Relaxed structures from a DFT study of interstitial C at the coincidence interface of B20 CoSi(001) with Ru(0001)

They can include metastable forms and reference structures, such as a clean host or a free molecule. Learned potentials proposed many of the starting structures, and made any amorphous part.

A periodic cell (CCo60Ru60Si60), relaxed in r2SCAN with the first 35 atoms held:
181
Lattice="8.7644 4.3822 0 -4.3822 8.7644 0 -0.4454 -0.5317 22.0139" pbc="T T T"
Ru 6.152 5.039 18.235
Ru -1.704 7.624 18.247
Ru 2.967 8.652 18.239
Ru 4.85 10.353 18.237
Ru 2.068 1.656 18.336
Ru 1.381 4.234 18.259
Ru 0.808 6.862 18.334
Ru 5.459 7.745 18.303
Ru 2.334 11.246 18.254
Ru 4.05 3.344 18.369
Ru -1.215 5.095 18.37
Ru 0.221 9.456 18.442
Ru -0.606 2.473 18.492
Ru -0.081 -0.174 18.567
Ru 3.491 5.972 18.563
Si 1.518 5.778 20.31
Si -2.846 5.906 20.283
Si 5.727 5.969 20.322
Co 2.265 7.986 20.345
Si 1.44 10.272 20.301
Co 2.367 3.61 20.377
Co -2.054 3.701 20.404
Co 6.685 3.731 20.366
Co -2.191 8.228 20.38
Si 1.256 1.531 20.461
Si 0.102 3.701 20.8
Si 4.454 8.05 20.829
Si 0.047 8.065 20.764
Si 4.497 3.641 21.019
Co -0.761 5.935 21.112
Si -4.341 8.024 21.062
Co 3.595 10.253 21.07
Co -0.853 1.538 21.203
Co 3.602 5.895 21.247
Co -0.76 10.262 21.161
Co 1.823 5.447 0.415
Co -2.568 5.505 0.395
Co 6.199 5.494 0.445
Co 1.828 9.842 0.39
Co 1.803 1.115 0.492
Si 2.715 3.319 0.505
Si -1.695 3.365 0.497
Si -1.673 7.736 0.454
Si 2.687 7.701 0.487
Si 2.711 12.092 0.464
Si -0.31 5.531 1.228
Si 4.073 9.904 1.226
Si -0.332 1.162 1.287
Co 4.964 3.275 1.336
Si 4.08 5.524 1.303
Co -3.827 7.666 1.325
Co 0.564 7.664 1.332
Si -0.297 9.894 1.252
Co 0.569 3.297 1.363
Co 4.955 7.681 1.359
Co -1.623 4.237 2.607
Co 2.759 4.219 2.62
Co 7.14 4.213 2.603
Si -2.49 6.367 2.635
Si 1.88 6.355 2.65
Co -1.619 8.599 2.605
Co 2.757 8.603 2.594
Si 1.893 10.734 2.639
Si 1.888 1.985 2.673
Si 6.268 6.367 2.665
Co -0.357 2.039 3.525
Co 4.035 2.034 3.513
Si 0.517 4.183 3.475
Si 4.909 4.171 3.471
Co -0.353 6.415 3.511
Co 4.025 6.413 3.52
Si -3.856 8.561 3.459
Si 0.523 8.558 3.458
Si 4.9 8.566 3.466
Co 4.031 10.8 3.499
Co 1.847 1.125 4.792
Si -1.663 3.368 4.842
Co -2.531 5.509 4.783
Co 1.844 5.504 4.799
Co 6.232 5.504 4.792
Si -1.657 7.75 4.834
Si 2.718 7.743 4.832
Co 1.85 9.886 4.779
Si 2.727 12.128 4.835
Si 2.72 3.361 4.852
Si -0.282 9.947 5.648
Si 4.101 9.944 5.633
Si -0.28 1.182 5.658
Co 0.583 3.315 5.719
Co 4.963 3.32 5.704
Si -0.292 5.569 5.656
Si 4.088 5.554 5.653
Co -3.794 7.712 5.691
Co 0.587 7.699 5.696
Co 4.963 7.695 5.697
Co 2.797 8.63 6.949
Co -1.595 4.248 6.97
Co 2.787 4.238 6.989
Co 7.183 4.252 6.961
Si -2.464 6.416 7.025
Si 6.306 6.393 7.03
Co -1.58 8.652 6.95
Si 1.918 10.774 7.006
Si 1.922 2.004 7.069
Si 1.91 6.398 7.052
Si 0.545 4.229 7.823
Si 4.933 4.21 7.824
Si -3.805 8.601 7.83
Si 0.547 8.576 7.822
Si 4.922 8.576 7.825
Co 4.067 10.81 7.834
Co -0.309 2.058 7.91
Co 4.054 2.052 7.919
Co 4.06 6.428 7.864
Co -0.357 6.473 7.879
Co -2.536 5.512 9.108
Co 1.931 9.877 9.094
Co 1.989 1.071 9.235
Co 6.328 5.442 9.196
Co 1.866 5.506 9.158
Si 2.798 12.077 9.242
Si -1.634 3.369 9.28
Si 2.823 7.783 9.329
Si 2.741 3.332 9.4
Si -1.582 7.713 9.665
Co 0.703 7.647 9.941
Co -3.794 7.694 9.919
Si -0.094 1.19 10.04
Co 4.994 3.302 9.951
Co 0.552 3.46 10.001
Si -0.444 5.53 9.952
Si 4.051 5.601 9.972
Co 5.013 7.706 9.991
Si -0.133 9.786 10.027
Si 4.081 9.941 10.054
C 5.901 4.835 10.945
Ru 2.889 4.405 11.664
Ru -1.713 3.585 11.841
Ru -2.306 6.238 11.831
Ru 1.832 9.697 11.841
Ru 2.371 7.08 11.945
Ru 3.467 1.874 12.036
Ru -2.911 8.834 11.993
Ru 0.426 5.308 12.05
Ru 7.58 5.305 12.053
Ru 4.975 6.201 12.1
Ru -0.287 7.986 12.082
Ru 4.445 8.802 12.126
Ru 3.847 11.436 12.066
Ru 0.904 2.606 12.156
Ru 5.58 3.478 12.277
Ru -0.041 -0.18 14.125
Ru -0.674 2.445 14.114
Ru -1.215 5.042 14.058
Ru 3.423 5.919 14.132
Ru 0.843 6.826 14.108
Ru -1.83 7.677 14.098
Ru 2.842 8.534 14.079
Ru 0.246 9.489 14.078
Ru 4.939 10.35 14.114
Ru 2.02 1.524 14.219
Ru 3.96 3.342 14.176
Ru 1.451 4.163 14.172
Ru 5.571 7.684 14.169
Ru 2.366 11.13 14.18
Ru 6.092 5.074 14.275
Ru 5.586 3.557 16.226
Ru 0.314 5.37 16.203
Ru -2.258 6.193 16.198
Ru -0.233 7.998 16.175
Ru 4.44 8.856 16.165
Ru 1.791 9.692 16.216
Ru 3.868 11.541 16.224
Ru 3.597 1.842 16.25
Ru 0.895 2.713 16.269
Ru -1.68 3.589 16.29
Ru 2.99 4.504 16.298
Ru 7.73 5.37 16.29
Ru 4.969 6.246 16.268
Ru 2.399 7.093 16.268
Ru -2.859 8.818 16.276

A periodic cell (CCo60Ru60Si60), relaxed in r2SCAN with the first 35 atoms held:
181
Lattice="8.7644 4.3822 0 -4.3822 8.7644 0 -0.4454 -0.5317 22.0139" pbc="T T T"
Ru 6.152 5.039 18.235
Ru -1.704 7.624 18.247
Ru 2.967 8.652 18.239
Ru 4.85 10.353 18.237
Ru 2.068 1.656 18.336
Ru 1.381 4.234 18.259
Ru 0.808 6.862 18.334
Ru 5.459 7.745 18.303
Ru 2.334 11.246 18.254
Ru 4.05 3.344 18.369
Ru -1.215 5.095 18.37
Ru 0.221 9.456 18.442
Ru -0.606 2.473 18.492
Ru -0.081 -0.174 18.567
Ru 3.491 5.972 18.563
Si 1.518 5.778 20.31
Si -2.846 5.906 20.283
Si 5.727 5.969 20.322
Co 2.265 7.986 20.345
Si 1.44 10.272 20.301
Co 2.367 3.61 20.377
Co -2.054 3.701 20.404
Co 6.685 3.731 20.366
Co -2.191 8.228 20.38
Si 1.256 1.531 20.461
Si 0.102 3.701 20.8
Si 4.454 8.05 20.829
Si 0.047 8.065 20.764
Si 4.497 3.641 21.019
Co -0.761 5.935 21.112
Si -4.341 8.024 21.062
Co 3.595 10.253 21.07
Co -0.853 1.538 21.203
Co 3.602 5.895 21.247
Co -0.76 10.262 21.161
Co 1.805 5.42 0.412
Co -2.59 5.477 0.393
Co 6.182 5.47 0.445
Co 1.806 9.814 0.388
Co 1.784 1.089 0.491
Si 2.694 3.288 0.503
Si -1.696 7.704 0.452
Si 2.66 7.67 0.485
Si 7.044 7.717 0.495
Si 2.689 12.061 0.461
Si -0.338 5.483 1.225
Si -0.324 9.845 1.249
Si 4.044 9.856 1.226
Si -0.359 1.113 1.283
Co 4.942 3.226 1.333
Si 4.052 5.477 1.299
Co -3.851 7.616 1.319
Co 0.54 7.613 1.332
Co 0.545 3.25 1.359
Co 4.929 7.633 1.36
Co 7.103 4.148 2.602
Co -1.665 4.173 2.61
Co 2.724 4.155 2.619
Si -2.535 6.298 2.64
Co -1.656 8.532 2.606
Co 2.718 8.539 2.599
Si 1.852 10.665 2.645
Si 1.848 1.917 2.675
Si 1.841 6.288 2.654
Si 6.225 6.299 2.667
Co -0.403 1.951 3.523
Si 0.47 4.098 3.47
Si 4.862 4.084 3.469
Co -0.398 6.328 3.513
Co 3.981 6.33 3.528
Si -3.904 8.47 3.456
Si 0.478 8.468 3.462
Si 4.848 8.48 3.473
Co -0.386 10.709 3.517
Co 3.987 10.713 3.509
Co 1.794 1.015 4.78
Si -1.731 3.259 4.838
Si 2.671 3.256 4.841
Co -2.6 5.408 4.788
Co 1.79 5.401 4.795
Co 6.166 5.4 4.784
Si -1.718 7.637 4.832
Si 2.66 7.639 4.84
Co 1.798 9.781 4.785
Si 2.661 12.018 4.834
Si -0.353 1.047 5.634
Si -0.366 5.442 5.646
Si -0.336 9.814 5.643
Co 0.525 3.192 5.685
Co 4.908 3.197 5.703
Si 4.031 5.432 5.658
Co -3.861 7.578 5.691
Co 0.528 7.565 5.699
Co 4.898 7.573 5.709
Si 4.027 9.829 5.659
Co 7.097 4.119 6.949
Co -1.646 8.495 6.947
Si 1.842 1.852 7.027
Co -1.696 4.11 6.962
Co 2.729 4.106 6.976
Co 2.718 8.496 6.973
Si 1.849 10.649 7.044
Si 6.201 6.22 7.056
Si -2.556 6.276 7.052
Si 1.839 6.252 7.067
Co -0.422 1.855 7.846
Si 0.462 4.078 7.754
Si -3.918 8.437 7.821
Si 0.475 8.396 7.844
Si 4.825 8.442 7.833
Si 4.877 4.026 7.871
Co -0.425 6.28 7.876
Co 3.984 6.266 7.894
Co -0.385 10.62 7.874
Co 3.949 10.701 7.9
Co -2.625 5.343 9.133
Co 1.821 9.711 9.134
Co 1.895 0.901 9.152
Si -1.76 3.146 9.223
Si 2.687 3.134 9.238
Co 1.837 5.261 9.207
Co 6.228 5.266 9.252
Si 2.719 7.594 9.329
Si -1.627 7.553 9.552
Si 2.669 11.916 9.713
Co 0.49 3.12 9.767
Si -0.519 5.289 9.937
Co -3.794 7.541 9.911
Si -0.205 0.953 10.012
Co 4.787 3.086 10.005
Si 4.091 5.405 10.019
Co 0.607 7.406 9.969
Co 4.902 7.569 9.994
Si -0.269 9.612 10.045
Si 3.978 9.797 10.046
C 1.384 4.202 10.941
Ru -1.702 3.656 11.627
Ru 3.077 4.488 11.93
Ru -2.297 6.299 11.885
Ru 2.418 7.199 11.94
Ru -2.861 8.887 11.943
Ru 1.85 9.794 11.886
Ru 3.85 11.553 12.043
Ru 3.553 1.895 12.081
Ru 5.673 3.676 12.124
Ru 7.582 5.43 12.101
Ru 0.364 5.476 12.068
Ru 5.104 6.262 12.106
Ru -0.245 8.063 12.107
Ru 4.491 8.858 12.117
Ru 0.949 2.685 12.161
Ru -0.007 -0.122 14.117
Ru -0.636 2.511 14.135
Ru 4.06 3.381 14.141
Ru -1.22 5.081 14.084
Ru 3.454 5.992 14.104
Ru -1.805 7.72 14.095
Ru 2.882 8.603 14.074
Ru 0.272 9.526 14.111
Ru 4.951 10.397 14.11
Ru 2.313 11.224 14.12
Ru 2.06 1.572 14.199
Ru 1.466 4.23 14.203
Ru 0.884 6.889 14.152
Ru 5.588 7.716 14.183
Ru 6.12 5.116 14.257
Ru 5.604 3.585 16.218
Ru 0.322 5.404 16.22
Ru -2.259 6.222 16.2
Ru -0.222 8.03 16.193
Ru 4.452 8.884 16.165
Ru 1.815 9.731 16.215
Ru 3.862 11.563 16.193
Ru -1.024 1.014 16.278
Ru 3.611 1.875 16.261
Ru 0.915 2.732 16.273
Ru -1.667 3.618 16.283
Ru 3.02 4.527 16.291
Ru 4.984 6.265 16.259
Ru 2.419 7.115 16.285
Ru -2.845 8.847 16.264

A periodic cell (CCo60Ru60Si60), relaxed in r2SCAN with the first 35 atoms held:
181
Lattice="8.7644 4.3822 0 -4.3822 8.7644 0 -0.4454 -0.5317 22.0139" pbc="T T T"
Ru 6.152 5.039 18.235
Ru -1.704 7.624 18.247
Ru 2.967 8.652 18.239
Ru 4.85 10.353 18.237
Ru 2.068 1.656 18.336
Ru 1.381 4.234 18.259
Ru 0.808 6.862 18.334
Ru 5.459 7.745 18.303
Ru 2.334 11.246 18.254
Ru 4.05 3.344 18.369
Ru -1.215 5.095 18.37
Ru 0.221 9.456 18.442
Ru -0.606 2.473 18.492
Ru -0.081 -0.174 18.567
Ru 3.491 5.972 18.563
Si 1.518 5.778 20.31
Si -2.846 5.906 20.283
Si 5.727 5.969 20.322
Co 2.265 7.986 20.345
Si 1.44 10.272 20.301
Co 2.367 3.61 20.377
Co -2.054 3.701 20.404
Co 6.685 3.731 20.366
Co -2.191 8.228 20.38
Si 1.256 1.531 20.461
Si 0.102 3.701 20.8
Si 4.454 8.05 20.829
Si 0.047 8.065 20.764
Si 4.497 3.641 21.019
Co -0.761 5.935 21.112
Si -4.341 8.024 21.062
Co 3.595 10.253 21.07
Co -0.853 1.538 21.203
Co 3.602 5.895 21.247
Co -0.76 10.262 21.161
Co 1.818 5.429 0.416
Co -2.576 5.486 0.398
Co 6.194 5.477 0.449
Co 1.821 9.824 0.393
Co 1.798 1.098 0.495
Si 2.708 3.299 0.508
Si -1.682 7.716 0.458
Si 2.677 7.682 0.491
Si 7.059 7.728 0.501
Si 2.703 12.072 0.467
Si -0.32 5.499 1.231
Si 4.062 9.873 1.232
Si -0.342 1.13 1.29
Co 4.958 3.241 1.343
Si 4.071 5.493 1.305
Co -3.835 7.634 1.33
Co 0.557 7.63 1.341
Si -0.306 9.863 1.255
Co 0.562 3.263 1.369
Co 4.947 7.647 1.369
Co -1.637 4.193 2.618
Co 2.755 4.174 2.628
Co 7.129 4.169 2.614
Si -2.507 6.322 2.644
Co -1.631 8.556 2.615
Co 2.746 8.562 2.607
Si 1.877 1.939 2.685
Si 1.871 6.311 2.659
Si 6.254 6.32 2.677
Si 1.88 10.689 2.656
Co -0.37 1.979 3.537
Co 4.026 1.974 3.53
Si 0.503 4.124 3.481
Si 4.898 4.11 3.485
Co -0.369 6.358 3.519
Co 4.015 6.355 3.538
Si -3.874 8.503 3.471
Si 0.511 8.501 3.472
Si 4.88 8.509 3.481
Co 4.015 10.744 3.52
Co 1.831 1.053 4.804
Co -2.561 5.441 4.793
Co 1.837 5.429 4.798
Co 6.215 5.432 4.806
Si -1.676 7.681 4.843
Si 2.706 7.676 4.849
Co 1.839 9.818 4.804
Si -1.689 3.291 4.851
Si 2.713 3.289 4.864
Si 2.703 12.055 4.862
Si -0.315 5.476 5.645
Si -0.309 1.103 5.671
Co 0.57 3.237 5.715
Co 4.952 3.23 5.733
Si 4.082 5.462 5.669
Co -3.823 7.63 5.713
Co 0.575 7.615 5.704
Co 4.943 7.613 5.722
Si -0.294 9.862 5.667
Si 4.068 9.869 5.671
Co -1.628 4.148 6.969
Co 2.791 4.141 7.007
Co 7.152 4.164 6.994
Si -2.502 6.32 7.016
Si 1.886 6.262 7.036
Co 2.756 8.534 6.997
Co -1.606 8.558 6.971
Si 1.91 1.928 7.067
Si 6.275 6.276 7.081
Si 1.895 10.689 7.084
Si 0.525 4.126 7.824
Co -0.375 6.334 7.834
Si -3.857 8.523 7.837
Si 0.53 8.463 7.84
Si 4.878 8.488 7.841
Co 4.048 1.918 7.934
Co -0.335 1.963 7.906
Si 4.928 4.066 7.908
Co 4.063 6.292 7.894
Co 4.001 10.759 7.922
Co -2.54 5.412 9.081
Co 1.94 1.022 9.202
Co 1.874 5.371 9.19
Si 2.712 7.522 9.181
Co 1.92 9.694 9.239
Si -1.671 3.231 9.274
Co 6.281 5.341 9.276
Si -1.592 7.636 9.404
Si 2.708 3.226 9.473
Si 2.756 12.006 9.632
Si -0.493 5.396 9.94
Co 0.584 7.447 9.938
Co -3.709 7.685 9.92
Co 4.9 3.112 10.028
Co 0.496 3.343 9.991
Si 4.11 5.424 10.031
Co 5.017 7.585 9.976
Si -0.234 9.648 10.047
Si -0.158 1.084 10.05
Si 4.263 10 10.067
C 2.876 8.722 10.743
Ru -1.735 3.62 11.788
Ru 2.957 4.44 11.821
Ru -2.313 6.283 11.844
Ru 2.375 7.104 11.895
Ru 1.716 9.849 11.94
Ru 0.438 5.362 12.023
Ru -2.892 8.871 12.007
Ru 3.821 11.561 12.036
Ru 3.479 1.882 12.052
Ru 7.557 5.39 12.104
Ru 5.083 6.226 12.1
Ru -0.305 8.023 12.085
Ru 4.455 8.859 12.085
Ru 0.938 2.664 12.159
Ru 5.661 3.675 12.151
Ru -1.221 5.076 14.046
Ru -0.025 -0.138 14.139
Ru -0.65 2.487 14.118
Ru 4.037 3.367 14.126
Ru 3.435 5.966 14.095
Ru 0.854 6.862 14.101
Ru -1.832 7.7 14.104
Ru 2.852 8.576 14.12
Ru 0.23 9.503 14.098
Ru 4.933 10.377 14.094
Ru 2.299 11.209 14.134
Ru 2.034 1.566 14.221
Ru 1.457 4.202 14.153
Ru 5.555 7.706 14.164
Ru 6.105 5.109 14.274
Ru 3.606 1.866 16.245
Ru 5.59 3.579 16.222
Ru 0.319 5.388 16.195
Ru -2.263 6.209 16.194
Ru -0.229 8.011 16.199
Ru 4.445 8.876 16.166
Ru 1.792 9.722 16.22
Ru 3.859 11.55 16.207
Ru -1.029 1.008 16.283
Ru 0.902 2.734 16.268
Ru -1.682 3.616 16.262
Ru 3.002 4.514 16.27
Ru 4.972 6.259 16.267
Ru 2.404 7.099 16.27
Ru -2.855 8.838 16.278

A periodic cell (CCo60Ru60Si60), relaxed in r2SCAN with the first 35 atoms held:
181
Lattice="8.7644 4.3822 0 -4.3822 8.7644 0 -0.4454 -0.5317 22.0139" pbc="T T T"
Ru 6.152 5.039 18.235
Ru -1.704 7.624 18.247
Ru 2.967 8.652 18.239
Ru 4.85 10.353 18.237
Ru 2.068 1.656 18.336
Ru 1.381 4.234 18.259
Ru 0.808 6.862 18.334
Ru 5.459 7.745 18.303
Ru 2.334 11.246 18.254
Ru 4.05 3.344 18.369
Ru -1.215 5.095 18.37
Ru 0.221 9.456 18.442
Ru -0.606 2.473 18.492
Ru -0.081 -0.174 18.567
Ru 3.491 5.972 18.563
Si 1.518 5.778 20.31
Si -2.846 5.906 20.283
Si 5.727 5.969 20.322
Co 2.265 7.986 20.345
Si 1.44 10.272 20.301
Co 2.367 3.61 20.377
Co -2.054 3.701 20.404
Co 6.685 3.731 20.366
Co -2.191 8.228 20.38
Si 1.256 1.531 20.461
Si 0.102 3.701 20.8
Si 4.454 8.05 20.829
Si 0.047 8.065 20.764
Si 4.497 3.641 21.019
Co -0.761 5.935 21.112
Si -4.341 8.024 21.062
Co 3.595 10.253 21.07
Co -0.853 1.538 21.203
Co 3.602 5.895 21.247
Co -0.76 10.262 21.161
Co 1.829 5.446 0.415
Co -2.563 5.505 0.395
Co 6.204 5.493 0.446
Co 1.834 9.842 0.391
Co 1.809 1.114 0.492
Si 2.721 3.318 0.505
Si -1.69 3.365 0.499
Si -1.668 7.736 0.455
Si 2.694 7.702 0.489
Si 2.717 12.093 0.466
Si -0.303 5.53 1.228
Si 4.079 9.905 1.228
Si -0.326 1.161 1.287
Co 4.972 3.274 1.339
Si 4.088 5.525 1.304
Co -3.821 7.665 1.328
Co 0.573 7.663 1.334
Si -0.289 9.894 1.252
Co 0.576 3.295 1.363
Co 4.962 7.68 1.363
Co -1.614 4.235 2.61
Co 2.774 4.217 2.62
Co 7.151 4.212 2.607
Si -2.483 6.365 2.635
Co -1.608 8.597 2.606
Co 2.771 8.604 2.598
Si 1.906 10.735 2.644
Si 1.9 1.984 2.673
Si 1.895 6.356 2.65
Si 6.278 6.365 2.669
Co -0.347 2.035 3.527
Co 4.05 2.033 3.513
Si 0.531 4.179 3.472
Si 4.924 4.171 3.476
Co -0.342 6.412 3.506
Co 4.041 6.412 3.526
Si -3.848 8.559 3.464
Si 0.539 8.559 3.459
Si 4.91 8.565 3.474
Co 4.042 10.801 3.509
Co 1.86 1.121 4.79
Si -1.655 3.357 4.847
Co -2.526 5.504 4.786
Co 1.871 5.499 4.793
Co 6.244 5.501 4.802
Si -1.645 7.743 4.827
Si 2.744 7.745 4.838
Co 1.875 9.891 4.789
Si 2.745 3.362 4.852
Si 2.741 12.13 4.851
Si -0.273 5.55 5.631
Si -0.255 9.95 5.641
Si -0.274 1.182 5.664
Co 0.6 3.314 5.705
Co 4.984 3.325 5.716
Si 4.115 5.551 5.668
Co -3.785 7.708 5.712
Co 0.615 7.694 5.678
Co 4.983 7.685 5.72
Si 4.111 9.952 5.657
Co -1.568 8.647 6.934
Si 1.942 2.018 7.032
Co -1.578 4.231 6.965
Co 2.827 4.236 6.994
Co 7.198 4.259 6.984
Si -2.471 6.384 7.013
Si 1.95 6.39 7.047
Co 2.83 8.633 6.964
Si 1.955 10.8 7.044
Si 6.309 6.364 7.094
Si 0.577 4.214 7.814
Co -0.307 6.425 7.805
Si -3.818 8.606 7.847
Si 0.616 8.597 7.771
Si 4.932 8.568 7.841
Co 4.08 2.045 7.878
Co -0.3 2.053 7.91
Si 4.974 4.177 7.893
Co 4.083 6.413 7.901
Co 4.06 10.866 7.92
Co -2.515 5.484 9.096
Si -1.482 7.815 9.119
Co 1.963 9.882 9.126
Co 1.957 1.167 9.159
Co 1.92 5.493 9.165
Si -1.621 3.341 9.288
Co 6.324 5.426 9.296
Si 2.742 3.344 9.395
Si 2.846 7.768 9.381
Si 2.813 12.077 9.704
Si -0.393 5.525 9.897
Co 0.702 7.65 9.866
Co -3.559 7.681 9.921
Co 4.915 3.211 10.004
Co 0.551 3.443 9.994
Si 4.104 5.527 10.019
Co 5.042 7.671 10
Si -0.14 9.778 9.996
Si -0.121 1.186 10.062
Si 4.134 9.93 10.064
C -1.993 7.678 11.028
Ru -1.713 3.55 11.825
Ru 2.945 4.416 11.766
Ru 2.317 7.082 11.917
Ru 1.788 9.69 11.877
Ru 3.465 1.879 12.023
Ru 0.397 5.297 12.04
Ru -2.359 6.059 11.968
Ru -0.274 7.981 12.036
Ru 3.764 11.486 12.013
Ru 7.554 5.313 12.094
Ru 5.058 6.203 12.1
Ru 4.396 8.776 12.12
Ru -3.023 8.938 12.083
Ru 0.926 2.665 12.164
Ru 5.637 3.626 12.156
Ru -0.66 2.442 14.134
Ru 4.021 3.336 14.12
Ru -1.21 5.029 14.076
Ru 3.424 5.931 14.103
Ru 0.824 6.817 14.106
Ru 2.819 8.538 14.075
Ru 0.227 9.467 14.06
Ru 4.905 10.344 14.11
Ru 2.283 11.157 14.127
Ru -0.058 -0.187 14.152
Ru 2.024 1.548 14.223
Ru 1.453 4.174 14.179
Ru -1.847 7.675 14.155
Ru 5.547 7.676 14.174
Ru 6.091 5.077 14.255
Ru 5.581 3.563 16.221
Ru 0.316 5.373 16.222
Ru -2.273 6.184 16.215
Ru -0.234 8 16.177
Ru 4.428 8.852 16.164
Ru 1.781 9.697 16.213
Ru 3.837 11.527 16.215
Ru 3.605 1.846 16.259
Ru 0.895 2.718 16.273
Ru -1.686 3.59 16.269
Ru 2.998 4.496 16.271
Ru 7.724 5.369 16.284
Ru 4.967 6.244 16.258
Ru 2.394 7.093 16.256
Ru -2.872 8.825 16.292

A periodic cell (Co60Ru60Si60), relaxed in r2SCAN with the first 35 atoms held:
180
Lattice="8.7644 4.3822 0 -4.3822 8.7644 0 -0.4454 -0.5317 22.0139" pbc="T T T"
Ru 6.152 5.039 18.235
Ru -1.704 7.624 18.247
Ru 2.967 8.652 18.239
Ru 4.85 10.353 18.237
Ru 2.068 1.656 18.336
Ru 1.381 4.234 18.259
Ru 0.808 6.862 18.334
Ru 5.459 7.745 18.303
Ru 2.334 11.246 18.254
Ru 4.05 3.344 18.369
Ru -1.215 5.095 18.37
Ru 0.221 9.456 18.442
Ru -0.606 2.473 18.492
Ru -0.081 -0.174 18.567
Ru 3.491 5.972 18.563
Si 1.518 5.778 20.31
Si -2.846 5.906 20.283
Si 5.727 5.969 20.322
Co 2.265 7.986 20.345
Si 1.44 10.272 20.301
Co 2.367 3.61 20.377
Co -2.054 3.701 20.404
Co 6.685 3.731 20.366
Co -2.191 8.228 20.38
Si 1.256 1.531 20.461
Si 0.102 3.701 20.8
Si 4.454 8.05 20.829
Si 0.047 8.065 20.764
Si 4.497 3.641 21.019
Co -0.761 5.935 21.112
Si -4.341 8.024 21.062
Co 3.595 10.253 21.07
Co -0.853 1.538 21.203
Co 3.602 5.895 21.247
Co -0.76 10.262 21.161
Co 1.809 5.437 0.42
Co -2.583 5.494 0.401
Co 1.813 9.832 0.396
Co 1.789 1.106 0.498
Si 2.701 3.307 0.512
Co 6.186 5.485 0.452
Si -1.688 7.723 0.461
Si 2.671 7.689 0.493
Si 7.053 7.735 0.504
Si 2.697 12.08 0.47
Si -0.329 5.513 1.237
Si 4.054 9.887 1.236
Si -0.351 1.144 1.295
Co 4.947 3.257 1.347
Si 4.061 5.508 1.311
Co -3.844 7.648 1.335
Co 0.547 7.644 1.345
Si -0.315 9.877 1.26
Co 0.552 3.278 1.375
Co 4.938 7.662 1.373
Co -1.651 4.214 2.623
Co 2.736 4.197 2.633
Co 7.114 4.191 2.617
Co -1.645 8.575 2.619
Co 2.731 8.581 2.61
Si 1.861 1.96 2.691
Si -2.521 6.342 2.653
Si 1.855 6.331 2.668
Si 6.24 6.341 2.684
Si 1.865 10.71 2.66
Co -0.389 2.009 3.546
Co 4.005 2.004 3.536
Si 4.879 4.139 3.49
Si 0.486 4.151 3.492
Co -0.386 6.385 3.531
Co 3.995 6.384 3.545
Si -3.89 8.529 3.476
Si 0.493 8.526 3.477
Si 4.866 8.535 3.488
Co 3.998 10.772 3.526
Co 1.806 1.085 4.811
Co -2.58 5.472 4.807
Co 1.809 5.466 4.819
Co 6.188 5.467 4.816
Co 1.811 9.851 4.806
Si -1.708 3.326 4.866
Si 2.686 3.324 4.876
Si -1.699 7.71 4.854
Si 2.681 7.706 4.858
Si 2.682 12.092 4.865
Si -0.331 1.14 5.681
Co 0.544 3.275 5.734
Co 4.921 3.279 5.739
Si -0.336 5.519 5.673
Si 4.051 5.508 5.687
Co 0.549 7.65 5.717
Co 4.923 7.647 5.735
Co -3.843 7.667 5.72
Si -0.322 9.901 5.673
Si 4.049 9.909 5.674
Co -1.652 4.197 6.992
Co 2.754 4.192 7.021
Co 7.125 4.213 6.997
Co -1.633 8.596 6.973
Co 2.746 8.586 6.985
Si 1.871 1.956 7.083
Si 1.865 6.34 7.091
Si 6.241 6.319 7.103
Si -2.529 6.366 7.055
Si 1.868 10.742 7.061
Si 0.5 4.175 7.843
Si 0.498 8.514 7.843
Co -0.365 1.998 7.922
Co 3.992 1.977 7.93
Si 4.894 4.122 7.915
Co -0.406 6.397 7.887
Co 4.014 6.364 7.914
Si -3.881 8.549 7.855
Si 4.857 8.531 7.852
Co 3.974 10.8 7.91
Co -2.601 5.453 9.125
Co 1.867 9.814 9.139
Co 1.92 1.018 9.234
Co 1.845 5.428 9.21
Si -1.708 3.284 9.289
Co 6.24 5.391 9.301
Si 2.769 7.71 9.359
Si 2.668 3.265 9.464
Si -1.61 7.653 9.585
Si 2.709 12.032 9.659
Co -3.78 7.646 9.928
Si -0.181 1.103 10.043
Co 4.856 3.153 10.025
Co 0.468 3.371 9.993
Si -0.515 5.435 9.963
Si 4.054 5.503 10.038
Co 0.643 7.539 9.951
Co 4.957 7.652 10.016
Si -0.211 9.69 10.042
Si 4.032 9.889 10.065
Ru -1.701 3.592 11.812
Ru 2.981 4.409 11.805
Ru -2.298 6.26 11.841
Ru 2.401 7.114 11.917
Ru 1.839 9.726 11.888
Ru 0.465 5.342 12.021
Ru -2.884 8.849 11.984
Ru 3.83 11.502 12.037
Ru 3.493 1.869 12.057
Ru 0.957 2.645 12.145
Ru 5.669 3.64 12.145
Ru 7.573 5.355 12.101
Ru 5.096 6.22 12.1
Ru -0.267 8.002 12.089
Ru 4.463 8.826 12.128
Ru -1.207 5.061 14.046
Ru -0.017 -0.164 14.128
Ru -0.633 2.468 14.112
Ru 4.046 3.35 14.122
Ru 1.47 4.184 14.15
Ru 3.451 5.946 14.102
Ru 0.858 6.836 14.108
Ru -1.82 7.688 14.096
Ru 2.861 8.556 14.069
Ru 0.256 9.487 14.086
Ru 4.942 10.366 14.109
Ru 2.304 11.182 14.122
Ru 2.037 1.546 14.217
Ru 5.573 7.693 14.171
Ru 6.108 5.089 14.261
Ru 3.611 1.856 16.244
Ru 5.595 3.568 16.221
Ru 0.324 5.376 16.198
Ru -2.255 6.202 16.196
Ru -0.223 8.003 16.18
Ru 4.447 8.864 16.163
Ru 1.803 9.709 16.209
Ru 3.855 11.541 16.193
Ru 0.908 2.723 16.267
Ru -1.671 3.604 16.265
Ru 3.006 4.504 16.27
Ru 7.739 5.379 16.278
Ru 4.978 6.251 16.257
Ru 2.408 7.099 16.258
Ru -2.851 8.826 16.275
